Relaxed surfaces of In4BiTe2 (I41/amd)

Miller indices refer to the conventional cell with roughly a = 9.9 Å, c = 9.7 Å. A slab's termination, or an adsorbate's site, needn't be the most stable one. Unless it was free, the lattice is the bulk crystal's, which may come from another functional.

A (103) slab (12 Bi, 48 In and 24 Te atoms), relaxed in RPBE with the first 30 atoms held:
84
Lattice="16.6273 0 0 6.057 19.1353 0 0 0 23.8965" pbc="T T F"
Te 14.4 8.6 10.375
Te 17.429 18.167 10.375
In 8.42 5.23 10.715
In 11.448 14.797 10.715
Bi 3.444 1.541 11.555
Bi 6.473 11.109 11.555
In 13.989 0.127 11.821
In 15.911 6.198 11.821
In 17.018 9.694 11.821
In 18.94 15.766 11.821
Te 9.115 2.378 11.948
In 11.739 4.179 11.864
Te 2.316 7.162 11.948
Te 10.629 7.162 11.948
Te 12.144 11.946 11.948
In 14.768 13.746 11.864
Te 5.344 16.729 11.948
Te 13.658 16.729 11.948
In 6.491 0.577 12.032
In 9.519 10.145 12.032
In 4.241 4.629 12.076
In 5.348 8.125 12.076
In 7.27 14.197 12.076
In 8.376 17.693 12.076
Bi 14.786 3.214 12.341
Bi 17.815 12.782 12.341
In 12.839 9.094 13.182
In 15.868 18.662 13.182
Te 6.858 5.724 13.521
Te 9.887 15.291 13.521
Te 3.114 1.614 7.145
In 16.012 8.058 7.565
In 19.05 17.684 7.632
Te 10.645 9.734 8.113
Bi 11.539 4.357 8.347
Te 6.995 0.43 8.542
Te 15.339 0.729 8.643
Te 16.767 4.991 8.608
Bi 14.347 13.857 8.644
Te 18.21 10.147 8.721
Te 19.611 14.654 8.7
In 5.741 16.669 8.835
In 2.727 6.985 8.864
In 5.126 2.821 8.958
In 14.824 17.001 9.031
In 10.171 18.631 8.981
In 9.95 1.613 9.052
In 14.282 3.458 9.149
Bi 5.726 5.788 9.116
In 13.156 11.074 9.124
In 11.943 7.24 9.189
In 17.172 12.953 9.159
Bi 8.897 15.874 9.161
In 1.229 2.25 9.338
In 9.131 12.282 9.53
In 8.006 8.556 9.563
In 20.258 12.007 10.238
In 4.029 11.884 13.659
In 16.281 15.335 14.333
In 15.157 11.609 14.367
In 17.001 2.505 14.559
In 3.948 1.298 14.748
Bi 15.39 8.018 14.736
In 7.115 10.939 14.737
In 12.344 16.652 14.707
In 8.28 3.143 14.845
In 11.131 12.817 14.772
Bi 18.562 18.103 14.781
In 13.104 1.935 14.939
In 14.116 5.26 14.916
In 9.464 6.89 14.865
In 21.56 16.906 15.032
In 18.547 7.222 15.062
Te 4.676 9.237 15.197
Te 6.077 13.744 15.176
Te 2.891 4.026 15.254
Bi 9.94 10.034 15.252
Te 7.52 18.9 15.289
Te 11.235 4.325 15.355
Bi 6.691 0.399 15.55
Te 13.642 14.157 15.784
In 5.238 6.207 16.265
In 8.275 15.833 16.332
Te 15.116 3.142 16.751

A (103) slab (12 Bi, 48 In and 24 Te atoms), relaxed in RPBE with the first 55 atoms held:
84
Lattice="16.6273 0 0 6.057 19.1353 0 0 0 23.8965" pbc="T T F"
Te 3.114 1.614 5.895
In 16.012 8.058 6.315
In 19.05 17.684 6.382
Te 10.645 9.734 6.863
Bi 11.539 4.357 7.097
Te 6.995 0.43 7.292
Te 15.339 0.729 7.393
Te 16.767 4.991 7.358
Bi 14.347 13.857 7.394
Te 19.611 14.654 7.45
Te 18.21 10.147 7.471
In 2.727 6.985 7.614
In 5.741 16.669 7.585
In 5.126 2.821 7.708
In 10.171 18.631 7.731
In 9.95 1.613 7.802
In 14.824 17.001 7.781
In 14.282 3.458 7.899
Bi 5.726 5.788 7.866
In 11.943 7.24 7.939
In 13.156 11.074 7.874
In 17.172 12.953 7.909
Bi 8.897 15.874 7.911
In 1.229 2.25 8.088
In 8.006 8.556 8.313
In 9.131 12.282 8.28
In 20.258 12.007 8.988
Te 14.4 8.6 9.125
Te 17.429 18.167 9.125
In 8.42 5.23 9.465
In 11.448 14.797 9.465
Bi 3.444 1.541 10.305
Bi 6.473 11.109 10.305
In 13.989 0.127 10.571
In 11.739 4.179 10.614
In 15.911 6.198 10.571
In 17.018 9.694 10.571
In 14.768 13.746 10.614
In 18.94 15.766 10.571
Te 9.115 2.378 10.698
Te 2.316 7.162 10.698
Te 10.629 7.162 10.698
Te 12.144 11.946 10.698
Te 5.344 16.729 10.698
Te 13.658 16.729 10.698
In 6.491 0.577 10.782
In 4.241 4.629 10.826
In 5.348 8.125 10.826
In 9.519 10.145 10.782
In 7.27 14.197 10.826
In 8.376 17.693 10.826
Bi 14.786 3.214 11.091
Bi 17.815 12.782 11.091
In 12.839 9.094 11.932
In 15.868 18.662 11.932
Te 6.839 5.679 12.415
In 4.027 11.88 12.396
Te 9.849 15.396 12.546
In 15.163 11.604 13.104
In 16.311 15.334 13.066
In 16.973 2.541 13.341
In 3.929 1.306 13.49
Bi 15.394 8.032 13.483
In 7.116 10.938 13.487
In 11.136 12.846 13.53
In 12.396 16.677 13.475
Bi 18.563 18.118 13.536
In 8.316 3.125 13.607
In 9.459 6.903 13.615
In 13.1 1.953 13.693
In 14.112 5.28 13.666
In 18.544 7.233 13.805
In 21.55 16.92 13.771
Te 4.662 9.257 13.949
Te 6.048 13.723 13.921
Te 2.865 4.028 14.006
Bi 9.951 10.049 13.992
Te 7.482 18.958 14.039
Te 11.243 4.353 14.108
Bi 6.665 0.418 14.326
Te 13.676 14.169 14.524
In 5.162 6.24 15.091
In 8.091 15.888 15.243
Te 15.096 3.173 15.52

A (103) slab with C added as an adsorbate (12 Bi, 1 C, 48 In and 24 Te atoms), relaxed in RPBE with the first 55 atoms held:
85
Lattice="16.6273 0 0 6.057 19.1353 0 0 0 23.8965" pbc="T T F"
Te 3.114 1.614 5.895
In 16.012 8.058 6.315
In 19.05 17.684 6.382
Te 10.645 9.734 6.863
Bi 11.539 4.357 7.097
Te 6.995 0.43 7.292
Te 15.339 0.729 7.393
Te 16.767 4.991 7.358
Bi 14.347 13.857 7.394
Te 19.611 14.654 7.45
Te 18.21 10.147 7.471
In 2.727 6.985 7.614
In 5.741 16.669 7.585
In 5.126 2.821 7.708
In 10.171 18.631 7.731
In 9.95 1.613 7.802
In 14.824 17.001 7.781
In 14.282 3.458 7.899
Bi 5.726 5.788 7.866
In 11.943 7.24 7.939
In 13.156 11.074 7.874
In 17.172 12.953 7.909
Bi 8.897 15.874 7.911
In 1.229 2.25 8.088
In 8.006 8.556 8.313
In 9.131 12.282 8.28
In 20.258 12.007 8.988
Te 14.4 8.6 9.125
Te 17.429 18.167 9.125
In 8.42 5.23 9.465
In 11.448 14.797 9.465
Bi 3.444 1.541 10.305
Bi 6.473 11.109 10.305
In 13.989 0.127 10.571
In 11.739 4.179 10.614
In 15.911 6.198 10.571
In 17.018 9.694 10.571
In 14.768 13.746 10.614
In 18.94 15.766 10.571
Te 9.115 2.378 10.698
Te 2.316 7.162 10.698
Te 10.629 7.162 10.698
Te 12.144 11.946 10.698
Te 5.344 16.729 10.698
Te 13.658 16.729 10.698
In 6.491 0.577 10.782
In 4.241 4.629 10.826
In 5.348 8.125 10.826
In 9.519 10.145 10.782
In 7.27 14.197 10.826
In 8.376 17.693 10.826
Bi 14.786 3.214 11.091
Bi 17.815 12.782 11.091
In 12.839 9.094 11.932
In 15.868 18.662 11.932
In 4.009 11.772 12.4
Te 6.94 5.581 12.548
Te 9.685 15.412 12.579
In 15.404 11.45 13.1
In 15.972 15.382 13.146
C 6.023 0.065 13.186
In 12.054 16.959 13.261
In 4.054 1.121 13.414
In 17.08 2.549 13.354
Bi 15.539 8.148 13.443
In 8.533 3.261 13.517
In 7.146 10.919 13.482
Bi 18.544 18.212 13.478
In 14.183 5.329 13.596
In 9.524 6.963 13.646
In 11.174 12.956 13.556
In 13.154 2.004 13.705
In 18.632 7.191 13.823
In 21.54 16.928 13.788
Te 6.014 13.646 13.895
Te 4.74 9.182 13.98
Bi 10.007 10.114 13.995
Te 7.561 18.942 14.041
Te 3.096 3.85 14.063
Te 11.209 4.347 14.237
Bi 7.87 0.46 14.429
Te 13.308 14.778 14.706
In 5.173 6.172 15.186
In 7.933 15.842 15.335
Te 15.159 3.192 15.514

A (103) slab with C added as an adsorbate (12 Bi, 1 C, 48 In and 24 Te atoms), relaxed in RPBE with the first 55 atoms held:
85
Lattice="16.6273 0 0 6.057 19.1353 0 0 0 23.8965" pbc="T T F"
Te 3.114 1.614 5.895
In 16.012 8.058 6.315
In 19.05 17.684 6.382
Te 10.645 9.734 6.863
Bi 11.539 4.357 7.097
Te 6.995 0.43 7.292
Te 15.339 0.729 7.393
Te 16.767 4.991 7.358
Bi 14.347 13.857 7.394
Te 19.611 14.654 7.45
Te 18.21 10.147 7.471
In 2.727 6.985 7.614
In 5.741 16.669 7.585
In 5.126 2.821 7.708
In 10.171 18.631 7.731
In 9.95 1.613 7.802
In 14.824 17.001 7.781
In 14.282 3.458 7.899
Bi 5.726 5.788 7.866
In 11.943 7.24 7.939
In 13.156 11.074 7.874
In 17.172 12.953 7.909
Bi 8.897 15.874 7.911
In 1.229 2.25 8.088
In 8.006 8.556 8.313
In 9.131 12.282 8.28
In 20.258 12.007 8.988
Te 14.4 8.6 9.125
Te 17.429 18.167 9.125
In 8.42 5.23 9.465
In 11.448 14.797 9.465
Bi 3.444 1.541 10.305
Bi 6.473 11.109 10.305
In 13.989 0.127 10.571
In 11.739 4.179 10.614
In 15.911 6.198 10.571
In 17.018 9.694 10.571
In 14.768 13.746 10.614
In 18.94 15.766 10.571
Te 9.115 2.378 10.698
Te 2.316 7.162 10.698
Te 10.629 7.162 10.698
Te 12.144 11.946 10.698
Te 5.344 16.729 10.698
Te 13.658 16.729 10.698
In 6.491 0.577 10.782
In 4.241 4.629 10.826
In 5.348 8.125 10.826
In 9.519 10.145 10.782
In 7.27 14.197 10.826
In 8.376 17.693 10.826
Bi 14.786 3.214 11.091
Bi 17.815 12.782 11.091
In 12.839 9.094 11.932
In 15.868 18.662 11.932
Te 9.709 15.293 12.631
Te 6.779 5.733 12.65
In 16.848 2.584 13.425
In 6.856 10.853 13.373
In 3.979 1.578 13.503
In 8.209 3.187 13.472
In 9.375 6.98 13.51
C 17.847 12.663 13.48
In 12.722 1.869 13.625
Bi 15.379 8.463 13.613
In 12.532 16.587 13.631
Bi 18.388 17.501 13.579
In 13.87 5.361 13.654
In 11.346 12.799 13.668
In 18.402 7.34 13.769
In 21.474 16.682 13.809
In 16.017 11.393 13.906
In 19.892 11.963 13.869
Bi 9.687 9.981 13.975
In 17.214 14.781 13.987
Te 7.639 19.116 13.996
Te 2.726 4.205 14.08
Te 4.384 9.304 14.098
Bi 6.724 0.695 14.294
Te 10.782 4.469 14.313
Te 5.65 13.435 14.259
Te 14.377 13.849 14.339
In 7.883 16.175 15.163
In 4.973 6.125 15.347
Te 14.83 3.113 15.45

A (103) slab (12 Bi, 48 In and 24 Te atoms), relaxed in RPBE with the first 55 atoms held:
84
Lattice="16.6273 0 0 6.057 19.1353 0 0 0 23.8965" pbc="T T F"
Te 3.114 1.614 5.895
In 16.012 8.058 6.315
In 19.05 17.684 6.382
Te 10.645 9.734 6.863
Bi 11.539 4.357 7.097
Te 6.995 0.43 7.292
Te 15.339 0.729 7.393
Te 16.767 4.991 7.358
Bi 14.347 13.857 7.394
Te 19.611 14.654 7.45
Te 18.21 10.147 7.471
In 2.727 6.985 7.614
In 5.741 16.669 7.585
In 5.126 2.821 7.708
In 10.171 18.631 7.731
In 9.95 1.613 7.802
In 14.824 17.001 7.781
In 14.282 3.458 7.899
Bi 5.726 5.788 7.866
In 11.943 7.24 7.939
In 13.156 11.074 7.874
In 17.172 12.953 7.909
Bi 8.897 15.874 7.911
In 1.229 2.25 8.088
In 8.006 8.556 8.313
In 9.131 12.282 8.28
In 20.258 12.007 8.988
Te 14.4 8.6 9.125
Te 17.429 18.167 9.125
In 8.42 5.23 9.465
In 11.448 14.797 9.465
Bi 3.444 1.541 10.305
Bi 6.473 11.109 10.305
In 13.989 0.127 10.571
In 11.739 4.179 10.614
In 15.911 6.198 10.571
In 17.018 9.694 10.571
In 14.768 13.746 10.614
In 18.94 15.766 10.571
Te 9.115 2.378 10.698
Te 2.316 7.162 10.698
Te 10.629 7.162 10.698
Te 12.144 11.946 10.698
Te 5.344 16.729 10.698
Te 13.658 16.729 10.698
In 6.491 0.577 10.782
In 4.241 4.629 10.826
In 5.348 8.125 10.826
In 9.519 10.145 10.782
In 7.27 14.197 10.826
In 8.376 17.693 10.826
Bi 14.786 3.214 11.091
Bi 17.815 12.782 11.091
In 12.839 9.094 11.932
In 15.868 18.662 11.932
Te 9.896 15.38 12.523
Te 6.731 5.786 12.574
In 15.164 11.584 13.057
In 6.907 11.089 13.393
In 3.837 1.242 13.473
In 16.818 2.39 13.452
Bi 15.361 7.907 13.513
In 12.459 16.651 13.473
Bi 18.456 17.902 13.526
In 12.883 1.886 13.591
In 8.231 3.165 13.611
In 9.411 6.987 13.586
In 11.23 12.846 13.592
In 14.07 5.184 13.685
In 17.052 14.847 13.707
In 21.509 16.914 13.733
In 18.445 7.07 13.788
Te 4.483 9.553 13.904
Te 2.65 3.909 13.982
Bi 9.722 10.127 13.968
Te 6.016 13.876 14.008
Te 11.152 4.444 14.091
Te 7.405 18.833 14.124
Bi 6.605 0.409 14.299
In 19.811 12.416 14.316
Te 13.87 14.196 14.444
In 4.908 6.607 15.178
In 8.282 15.836 15.308
Te 14.889 3.022 15.544

A (103) slab with N added as an adsorbate (12 Bi, 48 In, 1 N and 24 Te atoms), relaxed in RPBE with the first 55 atoms held:
85
Lattice="16.6273 0 0 6.057 19.1353 0 0 0 23.8965" pbc="T T F"
Te 3.114 1.614 5.895
In 16.012 8.058 6.315
In 19.05 17.684 6.382
Te 10.645 9.734 6.863
Bi 11.539 4.357 7.097
Te 6.995 0.43 7.292
Te 15.339 0.729 7.393
Te 16.767 4.991 7.358
Bi 14.347 13.857 7.394
Te 19.611 14.654 7.45
Te 18.21 10.147 7.471
In 2.727 6.985 7.614
In 5.741 16.669 7.585
In 5.126 2.821 7.708
In 10.171 18.631 7.731
In 9.95 1.613 7.802
In 14.824 17.001 7.781
In 14.282 3.458 7.899
Bi 5.726 5.788 7.866
In 11.943 7.24 7.939
In 13.156 11.074 7.874
In 17.172 12.953 7.909
Bi 8.897 15.874 7.911
In 1.229 2.25 8.088
In 8.006 8.556 8.313
In 9.131 12.282 8.28
In 20.258 12.007 8.988
Te 14.4 8.6 9.125
Te 17.429 18.167 9.125
In 8.42 5.23 9.465
In 11.448 14.797 9.465
Bi 3.444 1.541 10.305
Bi 6.473 11.109 10.305
In 13.989 0.127 10.571
In 11.739 4.179 10.614
In 15.911 6.198 10.571
In 17.018 9.694 10.571
In 14.768 13.746 10.614
In 18.94 15.766 10.571
Te 9.115 2.378 10.698
Te 2.316 7.162 10.698
Te 10.629 7.162 10.698
Te 12.144 11.946 10.698
Te 5.344 16.729 10.698
Te 13.658 16.729 10.698
In 6.491 0.577 10.782
In 4.241 4.629 10.826
In 5.348 8.125 10.826
In 9.519 10.145 10.782
In 7.27 14.197 10.826
In 8.376 17.693 10.826
Bi 14.786 3.214 11.091
Bi 17.815 12.782 11.091
In 12.839 9.094 11.932
In 15.868 18.662 11.932
Te 6.81 5.777 12.357
In 4.041 11.943 12.41
Te 9.946 15.347 12.575
In 15.176 11.506 13.034
N 6.28 1.134 13.065
In 16.325 15.257 13.076
In 17.148 2.453 13.253
In 4.138 1.402 13.351
Bi 18.53 18.095 13.443
In 7.801 3.002 13.542
Bi 15.402 7.911 13.48
In 7.108 10.938 13.484
In 11.145 12.759 13.521
In 12.543 16.416 13.503
In 9.519 6.81 13.647
In 13.144 1.916 13.666
In 14.17 5.208 13.826
In 18.564 7.165 13.81
In 21.661 16.98 13.813
Te 4.635 9.299 13.932
Te 6.117 13.745 13.93
Bi 9.923 10.02 14.004
Te 3.033 4.021 14.093
Te 11.376 4.334 14.091
Te 7.863 18.897 14.107
Bi 13.651 19.041 14.404
Te 13.708 13.93 14.589
In 5.23 6.297 15.112
In 8.244 15.835 15.301
Te 15.218 3.018 15.482

A (103) slab with N added as an adsorbate (12 Bi, 48 In, 1 N and 24 Te atoms), relaxed in RPBE with the first 55 atoms held:
85
Lattice="16.6273 0 0 6.057 19.1353 0 0 0 23.8965" pbc="T T F"
Te 3.114 1.614 5.895
In 16.012 8.058 6.315
In 19.05 17.684 6.382
Te 10.645 9.734 6.863
Bi 11.539 4.357 7.097
Te 6.995 0.43 7.292
Te 15.339 0.729 7.393
Te 16.767 4.991 7.358
Bi 14.347 13.857 7.394
Te 19.611 14.654 7.45
Te 18.21 10.147 7.471
In 2.727 6.985 7.614
In 5.741 16.669 7.585
In 5.126 2.821 7.708
In 10.171 18.631 7.731
In 9.95 1.613 7.802
In 14.824 17.001 7.781
In 14.282 3.458 7.899
Bi 5.726 5.788 7.866
In 11.943 7.24 7.939
In 13.156 11.074 7.874
In 17.172 12.953 7.909
Bi 8.897 15.874 7.911
In 1.229 2.25 8.088
In 8.006 8.556 8.313
In 9.131 12.282 8.28
In 20.258 12.007 8.988
Te 14.4 8.6 9.125
Te 17.429 18.167 9.125
In 8.42 5.23 9.465
In 11.448 14.797 9.465
Bi 3.444 1.541 10.305
Bi 6.473 11.109 10.305
In 13.989 0.127 10.571
In 11.739 4.179 10.614
In 15.911 6.198 10.571
In 17.018 9.694 10.571
In 14.768 13.746 10.614
In 18.94 15.766 10.571
Te 9.115 2.378 10.698
Te 2.316 7.162 10.698
Te 10.629 7.162 10.698
Te 12.144 11.946 10.698
Te 5.344 16.729 10.698
Te 13.658 16.729 10.698
In 6.491 0.577 10.782
In 4.241 4.629 10.826
In 5.348 8.125 10.826
In 9.519 10.145 10.782
In 7.27 14.197 10.826
In 8.376 17.693 10.826
Bi 14.786 3.214 11.091
Bi 17.815 12.782 11.091
In 12.839 9.094 11.932
In 15.868 18.662 11.932
In 3.994 11.828 12.422
Te 6.937 5.582 12.533
Te 9.861 15.288 12.497
N 5.969 0.252 13.101
In 17.091 2.496 13.34
In 4.037 1.246 13.356
Bi 15.515 8.228 13.435
Bi 18.537 18.224 13.448
In 8.533 3.262 13.483
In 7.089 10.99 13.47
In 11.194 12.783 13.488
In 12.146 17.086 13.519
In 15.936 11.414 13.558
In 13.16 1.983 13.685
In 14.193 5.326 13.656
In 9.564 6.904 13.704
In 18.647 7.257 13.823
In 15.073 15.841 13.843
In 21.579 16.952 13.795
Te 5.981 13.714 13.936
Te 4.714 9.231 13.991
Bi 9.88 10.131 14
Te 3.07 3.907 14.111
Te 7.665 18.888 14.088
Te 11.221 4.236 14.289
Bi 7.781 0.513 14.433
Te 13.796 13.2 14.729
In 5.205 6.201 15.178
In 8.164 15.763 15.223
Te 15.153 3.124 15.51

A (103) slab (12 Bi, 48 In and 24 Te atoms), relaxed in RPBE with the first 55 atoms held:
84
Lattice="16.6273 0 0 6.057 19.1353 0 0 0 23.8965" pbc="T T F"
Te 3.114 1.614 5.895
In 16.012 8.058 6.315
In 19.05 17.684 6.382
Te 10.645 9.734 6.863
Bi 11.539 4.357 7.097
Te 6.995 0.43 7.292
Te 15.339 0.729 7.393
Te 16.767 4.991 7.358
Bi 14.347 13.857 7.394
Te 19.611 14.654 7.45
Te 18.21 10.147 7.471
In 2.727 6.985 7.614
In 5.741 16.669 7.585
In 5.126 2.821 7.708
In 10.171 18.631 7.731
In 9.95 1.613 7.802
In 14.824 17.001 7.781
In 14.282 3.458 7.899
Bi 5.726 5.788 7.866
In 11.943 7.24 7.939
In 13.156 11.074 7.874
In 17.172 12.953 7.909
Bi 8.897 15.874 7.911
In 1.229 2.25 8.088
In 8.006 8.556 8.313
In 9.131 12.282 8.28
In 20.258 12.007 8.988
Te 14.4 8.6 9.125
Te 17.429 18.167 9.125
In 8.42 5.23 9.465
In 11.448 14.797 9.465
Bi 3.444 1.541 10.305
Bi 6.473 11.109 10.305
In 13.989 0.127 10.571
In 11.739 4.179 10.614
In 15.911 6.198 10.571
In 17.018 9.694 10.571
In 14.768 13.746 10.614
In 18.94 15.766 10.571
Te 9.115 2.378 10.698
Te 2.316 7.162 10.698
Te 10.629 7.162 10.698
Te 12.144 11.946 10.698
Te 5.344 16.729 10.698
Te 13.658 16.729 10.698
In 6.491 0.577 10.782
In 4.241 4.629 10.826
In 5.348 8.125 10.826
In 9.519 10.145 10.782
In 7.27 14.197 10.826
In 8.376 17.693 10.826
Bi 14.786 3.214 11.091
Bi 17.815 12.782 11.091
In 12.839 9.094 11.932
In 15.868 18.662 11.932
Te 6.841 5.675 12.421
In 4.022 11.873 12.399
Te 9.843 15.397 12.548
In 15.15 11.595 13.112
In 16.284 15.346 13.053
In 16.979 2.542 13.34
In 3.935 1.318 13.5
Bi 15.417 8.04 13.469
In 7.118 10.937 13.488
In 11.134 12.849 13.522
In 12.399 16.676 13.479
Bi 18.568 18.127 13.528
In 8.318 3.13 13.605
In 9.461 6.906 13.617
In 13.103 1.962 13.695
In 14.114 5.292 13.666
In 18.557 7.236 13.807
In 21.552 16.925 13.776
Te 6.041 13.724 13.911
Te 2.871 4.039 14.021
Te 4.661 9.256 13.951
Bi 9.957 10.053 13.993
Te 7.495 18.954 14.048
Te 11.242 4.361 14.118
Bi 6.679 0.425 14.313
Te 13.668 14.157 14.531
In 5.164 6.232 15.096
In 8.092 15.895 15.25
Te 15.1 3.18 15.521

A (103) slab with CO added as an adsorbate (12 Bi, 1 C, 48 In, 1 O and 24 Te atoms), relaxed in RPBE with the first 55 atoms held:
86
Lattice="16.6273 0 0 6.057 19.1353 0 0 0 23.8965" pbc="T T F"
Te 3.114 1.614 5.895
In 16.012 8.058 6.315
In 19.05 17.684 6.382
Te 10.645 9.734 6.863
Bi 11.539 4.357 7.097
Te 6.995 0.43 7.292
Te 15.339 0.729 7.393
Te 16.767 4.991 7.358
Bi 14.347 13.857 7.394
Te 19.611 14.654 7.45
Te 18.21 10.147 7.471
In 2.727 6.985 7.614
In 5.741 16.669 7.585
In 5.126 2.821 7.708
In 10.171 18.631 7.731
In 9.95 1.613 7.802
In 14.824 17.001 7.781
In 14.282 3.458 7.899
Bi 5.726 5.788 7.866
In 11.943 7.24 7.939
In 13.156 11.074 7.874
In 17.172 12.953 7.909
Bi 8.897 15.874 7.911
In 1.229 2.25 8.088
In 8.006 8.556 8.313
In 9.131 12.282 8.28
In 20.258 12.007 8.988
Te 14.4 8.6 9.125
Te 17.429 18.167 9.125
In 8.42 5.23 9.465
In 11.448 14.797 9.465
Bi 3.444 1.541 10.305
Bi 6.473 11.109 10.305
In 13.989 0.127 10.571
In 11.739 4.179 10.614
In 15.911 6.198 10.571
In 17.018 9.694 10.571
In 14.768 13.746 10.614
In 18.94 15.766 10.571
Te 9.115 2.378 10.698
Te 2.316 7.162 10.698
Te 10.629 7.162 10.698
Te 12.144 11.946 10.698
Te 5.344 16.729 10.698
Te 13.658 16.729 10.698
In 6.491 0.577 10.782
In 4.241 4.629 10.826
In 5.348 8.125 10.826
In 9.519 10.145 10.782
In 7.27 14.197 10.826
In 8.376 17.693 10.826
Bi 14.786 3.214 11.091
Bi 17.815 12.782 11.091
In 12.839 9.094 11.932
In 15.868 18.662 11.932
Te 6.896 5.574 12.428
In 4.033 11.716 12.597
Te 9.764 15.462 12.828
In 16.268 15.422 13.009
In 15.238 11.634 13.143
In 3.95 1.47 13.434
In 16.943 2.862 13.426
Bi 15.437 8.186 13.448
In 7.135 10.508 13.492
In 8.349 3.082 13.591
In 13.977 5.483 13.634
In 9.439 6.871 13.561
In 11.158 12.868 13.62
In 12.421 16.672 13.576
Bi 18.745 18.279 13.582
In 13.191 2.107 13.72
In 21.73 17.593 13.662
In 18.52 7.231 13.761
In 6.8 15.147 13.84
Te 4.615 8.909 13.965
Bi 10.04 9.931 13.963
Te 2.891 4.21 14.095
Te 1.328 0.256 14.218
Te 11.165 4.355 14.157
Bi 6.661 0.49 14.297
Te 13.807 14.151 14.542
Te 5.89 12.673 14.986
In 5.383 6.055 15.204
Te 15.052 3.473 15.565
O 15.035 17.473 17.87
C 14.962 17.356 19.002

A (103) slab with CO added as an adsorbate (12 Bi, 1 C, 48 In, 1 O and 24 Te atoms), relaxed in RPBE with the first 55 atoms held:
86
Lattice="16.6273 0 0 6.057 19.1353 0 0 0 23.8965" pbc="T T F"
Te 3.114 1.614 5.895
In 16.012 8.058 6.315
In 19.05 17.684 6.382
Te 10.645 9.734 6.863
Bi 11.539 4.357 7.097
Te 6.995 0.43 7.292
Te 15.339 0.729 7.393
Te 16.767 4.991 7.358
Bi 14.347 13.857 7.394
Te 19.611 14.654 7.45
Te 18.21 10.147 7.471
In 2.727 6.985 7.614
In 5.741 16.669 7.585
In 5.126 2.821 7.708
In 10.171 18.631 7.731
In 9.95 1.613 7.802
In 14.824 17.001 7.781
In 14.282 3.458 7.899
Bi 5.726 5.788 7.866
In 11.943 7.24 7.939
In 13.156 11.074 7.874
In 17.172 12.953 7.909
Bi 8.897 15.874 7.911
In 1.229 2.25 8.088
In 8.006 8.556 8.313
In 9.131 12.282 8.28
In 20.258 12.007 8.988
Te 14.4 8.6 9.125
Te 17.429 18.167 9.125
In 8.42 5.23 9.465
In 11.448 14.797 9.465
Bi 3.444 1.541 10.305
Bi 6.473 11.109 10.305
In 13.989 0.127 10.571
In 11.739 4.179 10.614
In 15.911 6.198 10.571
In 17.018 9.694 10.571
In 14.768 13.746 10.614
In 18.94 15.766 10.571
Te 9.115 2.378 10.698
Te 2.316 7.162 10.698
Te 10.629 7.162 10.698
Te 12.144 11.946 10.698
Te 5.344 16.729 10.698
Te 13.658 16.729 10.698
In 6.491 0.577 10.782
In 4.241 4.629 10.826
In 5.348 8.125 10.826
In 9.519 10.145 10.782
In 7.27 14.197 10.826
In 8.376 17.693 10.826
Bi 14.786 3.214 11.091
Bi 17.815 12.782 11.091
In 12.839 9.094 11.932
In 15.868 18.662 11.932
Te 6.896 5.576 12.429
In 4.032 11.713 12.59
Te 9.75 15.453 12.826
In 16.263 15.42 13.008
In 15.248 11.63 13.146
In 3.953 1.48 13.433
In 16.942 2.872 13.428
Bi 15.438 8.189 13.448
In 7.136 10.507 13.488
In 8.345 3.084 13.587
In 13.971 5.484 13.629
In 9.44 6.871 13.561
In 11.157 12.864 13.616
In 12.415 16.669 13.577
Bi 18.741 18.28 13.582
In 13.187 2.109 13.719
In 21.727 17.605 13.656
In 18.52 7.234 13.759
In 6.801 15.165 13.878
Te 4.614 8.911 13.967
Bi 10.039 9.931 13.964
Te 2.89 4.217 14.101
Te 1.328 0.265 14.214
Te 11.156 4.353 14.16
Bi 6.664 0.494 14.294
Te 13.805 14.142 14.538
Te 5.883 12.67 14.976
In 5.385 6.058 15.205
Te 15.047 3.474 15.564
C 8.26 16.269 17.472
O 8.748 16.663 18.423

A (103) slab with CO2H added as an adsorbate (12 Bi, 1 C, 1 H, 48 In, 2 O and 24 Te atoms), relaxed in RPBE with the first 55 atoms held:
88
Lattice="16.6273 0 0 6.057 19.1353 0 0 0 23.8965" pbc="T T F"
Te 3.114 1.614 5.895
In 16.012 8.058 6.315
In 19.05 17.684 6.382
Te 10.645 9.734 6.863
Bi 11.539 4.357 7.097
Te 6.995 0.43 7.292
Te 15.339 0.729 7.393
Te 16.767 4.991 7.358
Bi 14.347 13.857 7.394
Te 19.611 14.654 7.45
Te 18.21 10.147 7.471
In 2.727 6.985 7.614
In 5.741 16.669 7.585
In 5.126 2.821 7.708
In 10.171 18.631 7.731
In 9.95 1.613 7.802
In 14.824 17.001 7.781
In 14.282 3.458 7.899
Bi 5.726 5.788 7.866
In 11.943 7.24 7.939
In 13.156 11.074 7.874
In 17.172 12.953 7.909
Bi 8.897 15.874 7.911
In 1.229 2.25 8.088
In 8.006 8.556 8.313
In 9.131 12.282 8.28
In 20.258 12.007 8.988
Te 14.4 8.6 9.125
Te 17.429 18.167 9.125
In 8.42 5.23 9.465
In 11.448 14.797 9.465
Bi 3.444 1.541 10.305
Bi 6.473 11.109 10.305
In 13.989 0.127 10.571
In 11.739 4.179 10.614
In 15.911 6.198 10.571
In 17.018 9.694 10.571
In 14.768 13.746 10.614
In 18.94 15.766 10.571
Te 9.115 2.378 10.698
Te 2.316 7.162 10.698
Te 10.629 7.162 10.698
Te 12.144 11.946 10.698
Te 5.344 16.729 10.698
Te 13.658 16.729 10.698
In 6.491 0.577 10.782
In 4.241 4.629 10.826
In 5.348 8.125 10.826
In 9.519 10.145 10.782
In 7.27 14.197 10.826
In 8.376 17.693 10.826
Bi 14.786 3.214 11.091
Bi 17.815 12.782 11.091
In 12.839 9.094 11.932
In 15.868 18.662 11.932
Te 6.881 5.612 12.428
In 4.032 11.793 12.49
Te 9.488 15.346 12.766
In 16.129 15.446 13.009
In 15.263 11.643 13.179
In 3.903 1.56 13.436
Bi 15.43 8.258 13.443
In 16.918 2.984 13.468
In 8.282 3.106 13.539
In 7.145 10.654 13.502
In 13.896 5.536 13.564
In 9.454 6.858 13.588
In 11.081 12.852 13.593
In 12.243 16.67 13.618
Bi 18.927 18.289 13.593
In 21.852 17.433 13.695
In 13.244 2.116 13.753
In 18.525 7.341 13.769
Te 4.64 9.022 13.913
Bi 10.014 9.951 13.969
Te 2.885 4.293 14.09
Te 1.289 0.381 14.186
Te 11.09 4.269 14.152
Bi 6.614 0.576 14.253
Te 13.703 14.096 14.522
In 7.106 15.444 14.738
Te 5.781 12.856 14.804
In 5.369 6.164 15.204
Te 15.018 3.599 15.577
O 9.439 15.428 16.807
C 8.075 15.632 16.805
H 9.733 15.528 17.742
O 7.454 15.881 17.819
